Relaxed point defects in Ag4BaTe3 (P4/mmm)

Each is one defect in a periodic cell, named by the atoms that it adds and removes. Nearby atoms may have rearranged, and its site needn't be the most stable one. Unless it was free, the lattice is the bulk crystal's, which may come from another functional.

One interstitial H atom (Ag16Ba4HTe12), relaxed in r2SCAN+rVV10 with the lattice free:
33
Lattice="9.0228 0.5778 -0.2495 0.5777 9.0228 -0.2495 14.0925 14.0927 10.1852" pbc="T T T"
Ba 9.318 5.021 -0.025
Ba 5.023 9.317 -0.025
Te 6.747 2.658 1.4
Te 2.659 6.745 1.4
Te 11.69 11.688 1.659
Te 6.804 6.802 1.882
Ag 9.426 7.32 2.803
Ag 7.321 9.424 2.803
Ag 11.63 5.261 3.071
Ag 5.263 11.629 3.071
Ag 11.478 9.33 3.364
Ag 9.331 11.476 3.364
Ag 13.619 7.31 3.499
Ag 7.311 13.617 3.499
Te 14.012 9.926 4.689
Te 9.927 14.011 4.689
Te 9.116 9.115 4.956
Te 14.081 14.08 5.002
Ag 16.691 14.644 6.189
Ag 14.645 16.69 6.189
Ag 11.781 9.747 6.359
Ag 9.749 11.779 6.359
Ag 18.852 16.587 6.519
Ag 16.588 18.85 6.519
Ag 13.826 11.754 6.915
Ag 11.756 13.825 6.915
H 10.359 10.357 7.301
Te 16.495 12.402 7.955
Te 12.404 16.493 7.955
Te 16.732 16.73 8.386
Te 21.672 21.671 8.567
Ba 19.175 19.174 9.257
Ba 14.341 14.34 9.945

One Ag vacancy (Ag31Ba8Te24), relaxed in r2SCAN+rVV10:
63
Lattice="-8.7971 -8.7971 0 8.7971 -8.7971 0 0 26.3914 11.2158" pbc="T T T"
Ba -4.373 -13.19 0.009
Ba 4.373 -13.19 0.009
Ba -4.424 -8.803 0.009
Ba 4.424 -8.803 0.009
Ba 0 -13.224 0.101
Ba 0 0.028 0.101
Te -2.231 -6.598 1.89
Te 2.231 -6.598 1.89
Te -6.622 -2.166 1.902
Te -2.175 -2.233 1.902
Te 2.175 -2.233 1.902
Te 6.622 -2.166 1.902
Te -2.227 2.199 1.905
Te 2.227 2.199 1.905
Ag 0 -6.598 3.668
Ag -4.399 -2.199 3.698
Ag 4.399 -2.199 3.698
Ag -2.234 0.009 3.697
Ag 2.234 0.009 3.697
Ag -2.234 4.39 3.697
Ag 2.234 4.39 3.697
Ag -2.219 -4.419 3.763
Ag 2.219 -4.419 3.763
Ag -6.578 0.02 3.763
Ag 6.578 0.02 3.763
Ag -4.377 2.199 3.815
Ag 4.377 2.199 3.815
Ag 0 -2.151 3.862
Ag 0 6.55 3.862
Te 0 0.207 5.476
Te 0 4.191 5.476
Te -4.388 4.451 5.641
Te 4.388 4.451 5.641
Te -4.409 8.745 5.641
Te 4.409 8.745 5.641
Te 0 8.848 5.605
Te 0 13.145 5.605
Ag 0 6.435 7.22
Ag 0 15.558 7.22
Ag -4.389 10.996 7.434
Ag 4.389 10.996 7.434
Ag -2.125 4.4 7.451
Ag 2.125 4.4 7.451
Ag -6.672 8.795 7.451
Ag -2.189 8.786 7.485
Ag 2.189 8.786 7.485
Ag 6.672 8.795 7.451
Ag 0 10.996 7.537
Ag -2.189 13.207 7.485
Ag 2.189 13.207 7.485
Ag 0 2.199 7.553
Ag -4.399 6.598 7.597
Ag 4.399 6.598 7.597
Te -2.125 6.598 9.314
Te 2.125 6.598 9.314
Te -6.567 10.996 9.325
Te -2.207 10.996 9.33
Te 2.207 10.996 9.33
Te 6.567 10.996 9.325
Te -2.125 15.395 9.314
Te 2.125 15.395 9.314
Ba 0 17.615 11.206
Ba 0 21.972 11.206
